Relaxed structures from a DFT study of Mo on Ir's site at the 1/2⟨110⟩ edge dislocation in Ir (Fm-3m)

They can include metastable forms and reference structures, such as a clean host or a free molecule. Learned potentials proposed many of the starting structures, and made any amorphous part.

The defect in the dipole's cell (Ir743Mo), relaxed in PBEsol with the first 506 atoms held:
744
Lattice="42.242 0 0 0.0701 26.5451 2.3458 0 0 9.383" pbc="T T T"
Ir 19.674 1.133 0.743
Ir 2.668 1.22 0.73
Ir 16.853 1.278 0.72
Ir 5.489 1.352 0.706
Ir 8.315 1.439 0.677
Ir 11.181 1.449 0.669
Ir 14.026 1.4 0.69
Ir 28.224 7.383 0.734
Ir 30.926 7.353 0.733
Ir 33.63 7.372 0.733
Ir 36.332 7.435 0.734
Ir 25.526 7.457 0.736
Ir 39.026 7.532 0.736
Ir 22.84 7.565 0.741
Ir 41.702 7.654 0.747
Ir 22.484 0.992 0.763
Ir 42.103 1.085 0.75
Ir 20.177 7.7 0.76
Ir 2.107 7.796 0.775
Ir 17.555 7.863 0.803
Ir 4.707 7.96 0.83
Ir 7.276 8.044 0.896
Ir 9.841 8.022 0.949
Ir 12.414 8.031 0.931
Ir 14.977 8.009 0.867
Ir 6.8 3.602 1.431
Ir 9.733 3.622 1.377
Ir 12.665 3.618 1.392
Ir 23.969 3.109 1.533
Ir 21.181 3.238 1.515
Ir 40.616 3.198 1.523
Ir 1.162 3.329 1.503
Ir 18.383 3.382 1.49
Ir 3.962 3.468 1.474
Ir 15.565 3.534 1.456
Ir 26.924 9.634 1.507
Ir 29.598 9.582 1.502
Ir 32.273 9.576 1.502
Ir 34.949 9.616 1.505
Ir 24.257 9.728 1.515
Ir 37.622 9.698 1.511
Ir 40.283 9.813 1.522
Ir 0.686 9.95 1.541
Ir 21.604 9.854 1.529
Ir 21.813 16.566 1.547
Ir 18.97 10.005 1.554
Ir 3.313 10.1 1.57
Ir 5.931 10.223 1.606
Ir 13.737 10.248 1.623
Ir 16.351 10.158 1.589
Ir 8.541 10.271 1.633
Ir 11.137 10.272 1.638
Ir 0.492 16.664 1.564
Ir 19.172 16.71 1.567
Ir 3.149 16.787 1.577
Ir 16.514 16.827 1.579
Ir 5.818 16.881 1.584
Ir 8.494 16.936 1.588
Ir 11.169 16.945 1.59
Ir 13.844 16.908 1.586
Ir 8.284 5.759 2.011
Ir 11.192 5.761 1.983
Ir 14.15 5.728 2.069
Ir 17.116 5.632 2.23
Ir 5.264 5.703 2.182
Ir 30.916 5.138 2.314
Ir 25.435 5.249 2.306
Ir 28.178 5.171 2.312
Ir 33.652 5.159 2.313
Ir 36.393 5.227 2.308
Ir 39.138 5.327 2.3
Ir 22.684 5.359 2.296
Ir 41.892 5.447 2.288
Ir 19.923 5.49 2.277
Ir 2.424 5.579 2.26
Ir 25.635 11.898 2.285
Ir 22.99 12.017 2.301
Ir 38.904 11.98 2.296
Ir 41.544 12.115 2.315
Ir 20.355 12.164 2.323
Ir 1.937 12.261 2.339
Ir 20.597 18.867 2.339
Ir 21.048 25.434 2.341
Ir 1.424 25.523 2.329
Ir 4.221 25.648 2.309
Ir 18.241 25.573 2.321
Ir 7.017 25.749 2.291
Ir 15.44 25.696 2.301
Ir 9.823 25.798 2.282
Ir 12.638 25.779 2.285
Ir 17.726 12.317 2.352
Ir 4.569 12.395 2.368
Ir 15.094 12.433 2.383
Ir 7.204 12.476 2.398
Ir 9.835 12.503 2.415
Ir 12.462 12.49 2.409
Ir 1.739 18.95 2.353
Ir 17.926 18.993 2.353
Ir 4.428 19.056 2.357
Ir 7.128 19.131 2.358
Ir 15.235 19.091 2.356
Ir 9.832 19.166 2.358
Ir 12.534 19.152 2.358
Ir 6.901 1.404 3.036
Ir 12.611 1.437 3.022
Ir 9.741 1.451 3.015
Ir 21.08 1.062 3.099
Ir 1.263 1.153 3.086
Ir 18.266 1.205 3.077
Ir 4.078 1.289 3.065
Ir 15.44 1.345 3.052
Ir 26.874 7.415 3.08
Ir 29.575 7.362 3.079
Ir 32.278 7.357 3.079
Ir 34.981 7.399 3.079
Ir 24.181 7.507 3.083
Ir 37.68 7.48 3.08
Ir 21.505 7.63 3.094
Ir 40.367 7.59 3.086
Ir 0.788 7.722 3.104
Ir 18.86 7.777 3.123
Ir 3.413 7.877 3.145
Ir 21.742 14.33 3.109
Ir 0.554 14.429 3.126
Ir 19.109 14.479 3.132
Ir 3.196 14.561 3.144
Ir 16.465 14.604 3.149
Ir 19.435 21.139 3.143
Ir 2.979 21.211 3.135
Ir 5.723 21.307 3.128
Ir 13.938 21.339 3.125
Ir 16.682 21.254 3.132
Ir 8.463 21.368 3.123
Ir 11.2 21.38 3.123
Ir 16.264 7.949 3.179
Ir 5.994 8.019 3.209
Ir 13.695 8.034 3.247
Ir 5.849 14.661 3.157
Ir 8.505 14.715 3.168
Ir 11.159 14.723 3.171
Ir 13.813 14.687 3.163
Ir 8.557 8.041 3.273
Ir 11.129 8.018 3.297
Ir 8.262 3.624 3.741
Ir 11.193 3.619 3.722
Ir 19.783 3.308 3.849
Ir 2.56 3.398 3.836
Ir 5.374 3.54 3.803
Ir 16.979 3.456 3.82
Ir 14.134 3.597 3.773
Ir 28.261 9.602 3.85
Ir 30.936 9.573 3.847
Ir 33.611 9.59 3.849
Ir 25.36 3.052 3.886
Ir 39.225 3.137 3.877
Ir 22.576 3.172 3.871
Ir 42.009 3.262 3.859
Ir 25.59 9.676 3.856
Ir 36.286 9.652 3.853
Ir 22.928 9.787 3.867
Ir 38.954 9.752 3.861
Ir 20.285 9.927 3.886
Ir 41.608 9.879 3.876
Ir 2.001 10.024 3.9
Ir 17.659 10.085 3.916
Ir 4.623 10.17 3.934
Ir 20.495 16.641 3.904
Ir 1.818 16.728 3.917
Ir 4.482 16.838 3.927
Ir 17.845 16.773 3.92
Ir 7.156 16.914 3.933
Ir 9.832 16.946 3.935
Ir 12.507 16.933 3.934
Ir 15.18 16.873 3.929
Ir 1.507 23.342 3.911
Ir 20.944 23.258 3.926
Ir 18.154 23.39 3.906
Ir 4.286 23.459 3.897
Ir 7.058 23.548 3.886
Ir 15.374 23.501 3.892
Ir 9.83 23.593 3.882
Ir 12.601 23.575 3.884
Ir 15.043 10.213 3.953
Ir 7.238 10.257 3.968
Ir 9.84 10.274 3.984
Ir 12.435 10.265 3.979
Ir 9.744 5.763 4.33
Ir 6.777 5.737 4.43
Ir 12.648 5.752 4.35
Ir 15.676 5.691 4.517
Ir 24.061 5.301 4.647
Ir 37.765 5.274 4.65
Ir 21.305 5.423 4.634
Ir 40.514 5.385 4.641
Ir 1.031 5.513 4.623
Ir 3.833 5.646 4.58
Ir 18.526 5.561 4.604
Ir 24.311 11.953 4.638
Ir 5.619 25.703 4.646
Ir 14.04 25.745 4.637
Ir 8.418 25.781 4.63
Ir 11.232 25.798 4.628
Ir 29.547 5.148 4.66
Ir 32.284 5.142 4.66
Ir 26.807 5.205 4.655
Ir 35.022 5.188 4.657
Ir 40.225 12.045 4.651
Ir 21.671 12.089 4.657
Ir 0.62 12.187 4.672
Ir 19.04 12.241 4.683
Ir 3.253 12.332 4.699
Ir 5.886 12.443 4.729
Ir 16.41 12.382 4.713
Ir 13.778 12.468 4.744
Ir 19.265 18.933 4.693
Ir 3.081 19.006 4.701
Ir 16.582 19.046 4.701
Ir 5.777 19.098 4.703
Ir 13.885 19.127 4.703
Ir 8.48 19.154 4.704
Ir 11.183 19.165 4.704
Ir 22.454 25.363 4.698
Ir 19.644 25.504 4.677
Ir 42.266 25.457 4.684
Ir 2.823 25.587 4.665
Ir 16.84 25.638 4.656
Ir 8.52 12.495 4.755
Ir 11.148 12.501 4.761
Ir 19.675 1.132 5.434
Ir 42.103 1.085 5.442
Ir 2.668 1.22 5.422
Ir 16.853 1.279 5.411
Ir 5.489 1.353 5.398
Ir 8.315 1.439 5.369
Ir 11.181 1.449 5.36
Ir 14.027 1.4 5.381
Ir 28.224 7.383 5.425
Ir 30.926 7.353 5.424
Ir 33.63 7.372 5.425
Ir 36.332 7.435 5.425
Ir 25.526 7.457 5.427
Ir 39.026 7.532 5.428
Ir 22.84 7.565 5.433
Ir 41.702 7.653 5.439
Ir 23.057 14.252 5.441
Ir 22.484 0.992 5.455
Ir 20.177 7.7 5.451
Ir 2.107 7.796 5.467
Ir 17.555 7.863 5.494
Ir 4.706 7.96 5.521
Ir 20.427 14.406 5.467
Ir 41.478 14.357 5.46
Ir 1.874 14.498 5.481
Ir 17.789 14.546 5.487
Ir 4.521 14.617 5.497
Ir 7.177 14.694 5.509
Ir 9.832 14.725 5.517
Ir 12.485 14.711 5.514
Ir 15.139 14.652 5.502
Ir 20.814 21.075 5.497
Ir 1.604 21.155 5.486
Ir 18.057 21.2 5.483
Ir 4.352 21.263 5.477
Ir 7.094 21.343 5.471
Ir 15.309 21.3 5.474
Ir 9.832 21.38 5.468
Ir 12.568 21.366 5.469
Ir 7.276 8.044 5.588
Ir 9.841 8.022 5.641
Ir 12.414 8.031 5.622
Ir 14.977 8.009 5.559
Ir 15.564 3.534 6.148
Ir 6.8 3.602 6.122
Ir 9.733 3.622 6.068
Ir 12.665 3.618 6.084
Ir 23.969 3.109 6.225
Ir 21.181 3.238 6.207
Ir 40.616 3.198 6.214
Ir 1.162 3.329 6.194
Ir 18.384 3.381 6.181
Ir 3.962 3.468 6.166
Ir 26.924 9.634 6.198
Ir 29.598 9.582 6.194
Ir 32.273 9.576 6.193
Ir 34.949 9.616 6.197
Ir 24.257 9.728 6.206
Ir 37.622 9.698 6.203
Ir 40.283 9.813 6.213
Ir 0.686 9.95 6.232
Ir 21.604 9.854 6.221
Ir 18.97 10.005 6.245
Ir 21.813 16.566 6.238
Ir 2.897 23.403 6.249
Ir 16.763 23.449 6.244
Ir 5.673 23.508 6.236
Ir 13.988 23.544 6.232
Ir 8.444 23.577 6.229
Ir 11.215 23.592 6.228
Ir 3.313 10.1 6.262
Ir 5.931 10.223 6.298
Ir 13.737 10.248 6.314
Ir 16.351 10.158 6.28
Ir 8.541 10.271 6.324
Ir 11.137 10.272 6.33
Ir 0.492 16.664 6.256
Ir 19.172 16.71 6.259
Ir 3.149 16.787 6.269
Ir 16.514 16.827 6.271
Ir 5.818 16.881 6.276
Ir 8.494 16.936 6.28
Ir 11.169 16.945 6.281
Ir 13.844 16.908 6.277
Ir 19.548 23.326 6.261
Ir 8.284 5.759 6.702
Ir 11.192 5.761 6.675
Ir 14.15 5.728 6.76
Ir 17.116 5.632 6.922
Ir 5.264 5.703 6.873
Ir 30.916 5.138 7.006
Ir 25.435 5.249 6.998
Ir 28.178 5.17 7.004
Ir 33.652 5.159 7.005
Ir 36.393 5.227 7
Ir 39.138 5.327 6.992
Ir 22.684 5.359 6.987
Ir 41.892 5.447 6.98
Ir 19.923 5.49 6.968
Ir 2.424 5.579 6.952
Ir 25.635 11.898 6.976
Ir 22.99 12.017 6.993
Ir 38.904 11.98 6.988
Ir 41.544 12.115 7.006
Ir 20.355 12.164 7.015
Ir 1.936 12.261 7.031
Ir 17.726 12.317 7.043
Ir 20.597 18.867 7.031
Ir 1.739 18.95 7.044
Ir 17.926 18.993 7.044
Ir 4.428 19.056 7.048
Ir 7.128 19.131 7.049
Ir 15.235 19.091 7.048
Ir 9.832 19.166 7.05
Ir 12.534 19.152 7.049
Ir 21.048 25.434 7.033
Ir 1.424 25.523 7.02
Ir 4.221 25.648 7.001
Ir 18.241 25.573 7.013
Ir 7.017 25.749 6.983
Ir 15.441 25.696 6.992
Ir 9.823 25.798 6.973
Ir 12.638 25.779 6.977
Ir 4.569 12.395 7.059
Ir 15.094 12.433 7.075
Ir 7.204 12.476 7.089
Ir 9.835 12.503 7.106
Ir 12.462 12.49 7.101
Ir 15.44 1.345 7.743
Ir 6.901 1.405 7.728
Ir 12.611 1.437 7.714
Ir 9.741 1.451 7.706
Ir 21.08 1.062 7.791
Ir 1.264 1.153 7.778
Ir 18.266 1.205 7.769
Ir 4.078 1.289 7.756
Ir 26.874 7.415 7.772
Ir 29.575 7.362 7.77
Ir 32.278 7.357 7.77
Ir 34.981 7.399 7.771
Ir 24.181 7.507 7.775
Ir 37.68 7.48 7.772
Ir 21.505 7.63 7.786
Ir 40.367 7.59 7.777
Ir 0.788 7.722 7.796
Ir 18.86 7.777 7.815
Ir 3.413 7.877 7.837
Ir 21.742 14.33 7.801
Ir 0.554 14.429 7.817
Ir 19.109 14.479 7.824
Ir 3.196 14.561 7.835
Ir 16.465 14.604 7.841
Ir 5.849 14.661 7.849
Ir 19.435 21.139 7.835
Ir 2.979 21.211 7.827
Ir 5.723 21.307 7.819
Ir 13.938 21.339 7.817
Ir 16.682 21.254 7.824
Ir 8.463 21.368 7.815
Ir 11.2 21.38 7.814
Ir 16.264 7.949 7.87
Ir 5.994 8.019 7.9
Ir 13.695 8.034 7.938
Ir 8.505 14.715 7.86
Ir 11.159 14.723 7.863
Ir 13.813 14.687 7.855
Ir 8.558 8.041 7.964
Ir 11.129 8.018 7.988
Ir 8.262 3.625 8.433
Ir 11.194 3.619 8.413
Ir 19.783 3.308 8.541
Ir 2.56 3.398 8.527
Ir 5.374 3.54 8.494
Ir 16.979 3.456 8.511
Ir 14.134 3.597 8.465
Ir 28.261 9.602 8.542
Ir 30.935 9.573 8.539
Ir 33.611 9.59 8.54
Ir 25.59 9.676 8.547
Ir 36.286 9.652 8.545
Ir 25.359 3.052 8.578
Ir 39.225 3.137 8.568
Ir 22.576 3.172 8.562
Ir 42.009 3.262 8.551
Ir 22.928 9.787 8.558
Ir 38.954 9.752 8.553
Ir 20.285 9.927 8.577
Ir 41.608 9.879 8.567
Ir 2.001 10.024 8.591
Ir 17.659 10.085 8.608
Ir 4.623 10.17 8.625
Ir 15.043 10.213 8.644
Ir 20.495 16.641 8.596
Ir 1.818 16.728 8.609
Ir 4.482 16.838 8.619
Ir 17.845 16.773 8.612
Ir 7.156 16.914 8.624
Ir 9.832 16.946 8.627
Ir 12.507 16.933 8.625
Ir 15.18 16.873 8.62
Ir 1.507 23.342 8.603
Ir 20.944 23.258 8.617
Ir 18.154 23.39 8.598
Ir 4.286 23.459 8.588
Ir 7.058 23.548 8.577
Ir 15.374 23.501 8.583
Ir 9.83 23.593 8.574
Ir 12.601 23.575 8.575
Ir 7.238 10.257 8.659
Ir 9.84 10.274 8.675
Ir 12.435 10.265 8.671
Ir 9.744 5.764 9.022
Ir 12.648 5.752 9.041
Ir 6.776 5.737 9.122
Ir 15.676 5.691 9.209
Ir 26.807 5.205 9.347
Ir 35.022 5.188 9.348
Ir 24.061 5.301 9.339
Ir 37.765 5.274 9.342
Ir 21.305 5.423 9.326
Ir 40.515 5.385 9.332
Ir 1.031 5.513 9.315
Ir 3.833 5.646 9.271
Ir 18.526 5.561 9.295
Ir 24.311 11.953 9.33
Ir 40.225 12.045 9.342
Ir 21.671 12.089 9.349
Ir 16.84 25.638 9.348
Ir 5.619 25.703 9.337
Ir 14.04 25.745 9.329
Ir 8.418 25.781 9.322
Ir 11.232 25.798 9.319
Ir 29.547 5.148 9.351
Ir 32.284 5.142 9.352
Ir 0.62 12.187 9.363
Ir 19.04 12.241 9.374
Ir 3.253 12.332 9.39
Ir 5.886 12.443 9.421
Ir 16.41 12.382 9.404
Ir 8.52 12.495 9.446
Ir 13.777 12.468 9.436
Ir 19.265 18.933 9.385
Ir 3.081 19.006 9.393
Ir 16.582 19.046 9.392
Ir 5.777 19.098 9.395
Ir 13.885 19.127 9.395
Ir 8.48 19.154 9.395
Ir 11.183 19.165 9.395
Ir 22.454 25.363 9.389
Ir 19.644 25.504 9.369
Ir 42.266 25.457 9.375
Ir 2.823 25.587 9.356
Ir 11.148 12.501 9.452
Ir 23.057 14.252 10.132
Ir 20.427 14.406 10.159
Ir 41.478 14.357 10.152
Ir 1.874 14.498 10.172
Ir 17.789 14.546 10.179
Ir 4.521 14.617 10.188
Ir 7.177 14.694 10.201
Ir 9.832 14.725 10.209
Ir 12.485 14.711 10.206
Ir 15.139 14.652 10.194
Ir 20.814 21.075 10.189
Ir 1.604 21.155 10.178
Ir 18.057 21.2 10.175
Ir 4.352 21.263 10.168
Ir 7.094 21.343 10.162
Ir 15.309 21.3 10.166
Ir 9.832 21.38 10.16
Ir 12.568 21.366 10.161
Ir 2.897 23.403 10.941
Ir 16.763 23.449 10.936
Ir 5.673 23.508 10.928
Ir 13.988 23.544 10.924
Ir 8.444 23.577 10.92
Ir 11.215 23.592 10.92
Ir 19.548 23.326 10.952
Ir 30.892 0.721 0.809
Ir 33.708 0.747 0.805
Ir 28.084 0.762 0.802
Ir 36.505 0.831 0.788
Ir 25.283 0.861 0.784
Ir 39.303 0.953 0.768
Ir 26.75 2.999 1.546
Ir 37.832 3.074 1.537
Ir 27.053 16.294 1.478
Ir 29.664 16.256 1.454
Ir 32.254 16.258 1.46
Ir 34.855 16.272 1.472
Ir 24.437 16.409 1.515
Ir 37.475 16.37 1.508
Ir 40.097 16.521 1.542
Ir 29.518 2.939 1.555
Ir 32.291 2.927 1.558
Ir 35.064 2.984 1.551
Ir 30.964 18.55 2.118
Ir 25.826 18.548 2.248
Ir 28.394 18.481 2.171
Ir 33.543 18.502 2.164
Ir 36.102 18.513 2.234
Ir 28.289 11.823 2.272
Ir 30.943 11.795 2.265
Ir 33.597 11.81 2.27
Ir 36.253 11.872 2.282
Ir 23.235 18.714 2.306
Ir 38.682 18.674 2.3
Ir 41.315 18.821 2.337
Ir 40.865 25.391 2.348
Ir 29.491 25.091 2.417
Ir 32.39 25.083 2.433
Ir 35.25 25.144 2.395
Ir 26.688 25.152 2.391
Ir 38.046 25.247 2.367
Ir 23.859 25.292 2.365
Ir 29.636 14.025 3.026
Ir 32.262 14.02 3.023
Ir 27.005 14.074 3.048
Ir 34.895 14.052 3.043
Ir 26.682 0.807 3.141
Ir 35.108 0.783 3.145
Ir 23.884 0.925 3.12
Ir 37.903 0.889 3.126
Ir 40.702 1.018 3.106
Ir 37.529 14.144 3.074
Ir 24.372 14.18 3.08
Ir 40.162 14.284 3.102
Ir 0.228 21.094 3.146
Ir 29.486 0.738 3.157
Ir 32.304 0.721 3.154
Ir 36.915 20.826 3.208
Ir 25.016 20.867 3.226
Ir 22.197 21.005 3.163
Ir 39.708 20.965 3.173
Ir 27.998 20.779 3.377
Ir 33.794 20.771 3.444
Ir 30.966 20.769 3.463
Ir 30.957 16.249 3.801
Ir 33.552 16.243 3.812
Ir 25.746 16.341 3.842
Ir 28.359 16.265 3.808
Ir 36.165 16.312 3.835
Ir 30.907 2.926 3.901
Ir 28.132 2.966 3.899
Ir 33.677 2.951 3.9
Ir 36.448 3.026 3.892
Ir 38.783 16.446 3.872
Ir 23.127 16.487 3.877
Ir 41.413 16.594 3.9
Ir 40.964 23.215 3.931
Ir 29.475 22.898 4.038
Ir 35.336 22.92 3.982
Ir 26.571 22.962 3.988
Ir 23.74 23.113 3.953
Ir 38.162 23.075 3.958
Ir 32.392 22.914 4.086
Ir 29.675 18.503 4.482
Ir 32.25 18.492 4.482
Ir 34.81 18.482 4.535
Ir 29.615 11.803 4.612
Ir 32.269 11.797 4.611
Ir 34.926 11.835 4.621
Ir 26.962 11.854 4.624
Ir 37.58 11.92 4.634
Ir 27.111 18.497 4.557
Ir 24.536 18.625 4.624
Ir 37.381 18.59 4.619
Ir 39.992 18.75 4.668
Ir 21.923 18.795 4.672
Ir 0.401 18.889 4.692
Ir 25.275 25.218 4.72
Ir 36.636 25.18 4.729
Ir 39.46 25.322 4.702
Ir 28.103 25.106 4.756
Ir 30.935 25.073 4.769
Ir 33.828 25.084 4.753
Ir 28.321 14.043 5.379
Ir 30.949 14.017 5.368
Ir 33.578 14.028 5.378
Ir 25.688 14.118 5.41
Ir 36.212 14.09 5.403
Ir 38.846 14.211 5.433
Ir 30.899 0.719 5.503
Ir 33.706 0.745 5.497
Ir 28.083 0.764 5.496
Ir 36.503 0.829 5.48
Ir 25.283 0.863 5.476
Ir 39.302 0.954 5.461
Ir 23.598 20.934 5.529
Ir 38.3 20.898 5.542
Ir 41.094 21.03 5.499
Ir 35.475 20.777 5.634
Ir 26.509 20.818 5.654
Ir 29.435 20.763 5.786
Ir 32.363 20.757 5.803
Ir 32.253 16.244 6.149
Ir 29.659 16.254 6.147
Ir 29.52 2.938 6.246
Ir 32.292 2.931 6.247
Ir 26.746 3.004 6.239
Ir 35.062 2.984 6.242
Ir 37.835 3.078 6.23
Ir 27.052 16.292 6.168
Ir 34.858 16.272 6.165
Ir 24.437 16.409 6.206
Ir 37.474 16.37 6.2
Ir 40.096 16.521 6.233
Ir 25.151 23.035 6.312
Ir 36.752 23.005 6.327
Ir 39.565 23.144 6.287
Ir 22.341 23.187 6.283
Ir 0.116 23.28 6.266
Ir 28.015 22.924 6.376
Ir 30.922 22.895 6.414
Ir 33.904 22.871 6.375
Ir 30.958 18.507 6.812
Ir 33.534 18.475 6.844
Ir 25.825 18.548 6.936
Ir 28.39 18.481 6.871
Ir 36.097 18.512 6.931
Ir 28.29 11.825 6.964
Ir 30.943 11.795 6.955
Ir 33.597 11.811 6.96
Ir 36.253 11.873 6.973
Ir 23.236 18.715 6.998
Ir 38.682 18.67 6.991
Ir 41.313 18.822 7.029
Ir 40.862 25.389 7.039
Ir 29.522 25.081 7.118
Ir 32.394 25.077 7.089
Ir 35.22 25.12 7.094
Ir 26.684 25.159 7.083
Ir 23.866 25.289 7.054
Ir 38.054 25.253 7.062
Ir 29.636 14.026 7.718
Ir 32.264 14.019 7.716
Ir 27.004 14.073 7.74
Ir 34.896 14.053 7.735
Ir 29.489 0.733 7.842
Ir 32.303 0.725 7.848
Ir 26.683 0.807 7.831
Ir 35.105 0.782 7.832
Ir 23.884 0.925 7.811
Ir 37.903 0.889 7.816
Ir 40.701 1.018 7.797
Ir 37.53 14.143 7.765
Ir 24.372 14.18 7.771
Ir 40.162 14.284 7.794
Ir 0.229 21.094 7.836
Ir 36.856 20.83 7.943
Ir 25.003 20.865 7.902
Ir 22.198 21.006 7.856
Ir 39.706 20.961 7.856
Ir 33.846 20.747 8.11
Ir 28.027 20.78 8.109
Ir 30.936 20.751 8.147
Ir 30.957 16.24 8.494
Ir 33.554 16.249 8.502
Ir 25.745 16.343 8.533
Ir 28.358 16.263 8.502
Ir 36.166 16.31 8.529
Ir 30.905 2.926 8.593
Ir 28.133 2.965 8.589
Ir 33.678 2.951 8.592
Ir 36.448 3.027 8.581
Ir 38.785 16.444 8.563
Ir 23.127 16.489 8.569
Ir 41.414 16.594 8.591
Ir 23.741 23.115 8.643
Ir 38.163 23.069 8.65
Ir 40.962 23.214 8.621
Ir 35.313 22.919 8.703
Ir 26.564 22.96 8.68
Ir 29.497 22.901 8.764
Ir 32.405 22.875 8.756
Ir 32.255 18.541 9.14
Ir 27.113 18.498 9.248
Ir 29.677 18.487 9.182
Ir 34.817 18.473 9.238
Ir 29.616 11.804 9.304
Ir 32.27 11.797 9.303
Ir 34.924 11.837 9.313
Ir 26.962 11.856 9.316
Ir 37.58 11.921 9.326
Ir 24.539 18.631 9.317
Ir 37.387 18.584 9.308
Ir 21.922 18.794 9.363
Ir 39.993 18.75 9.36
Ir 0.404 18.887 9.383
Ir 28.099 25.103 9.444
Ir 25.274 25.218 9.415
Ir 36.635 25.178 9.417
Ir 39.458 25.32 9.397
Ir 30.961 25.07 9.463
Ir 33.806 25.083 9.451
Ir 28.321 14.043 10.072
Ir 30.951 14.021 10.061
Ir 33.578 14.033 10.069
Ir 25.687 14.119 10.101
Ir 36.213 14.089 10.095
Ir 38.846 14.211 10.126
Ir 23.593 20.936 10.223
Ir 38.33 20.89 10.219
Ir 41.096 21.03 10.192
Ir 26.422 20.806 10.311
Ir 35.312 20.789 10.403
Mo 32.383 20.732 10.493
Ir 29.534 20.759 10.489
Ir 25.143 23.041 11.008
Ir 36.751 22.985 11.006
Ir 39.566 23.146 10.98
Ir 22.341 23.188 10.975
Ir 0.115 23.281 10.957
Ir 27.995 22.894 11.051
Ir 31.006 22.891 11.1
Ir 33.817 22.886 11.083
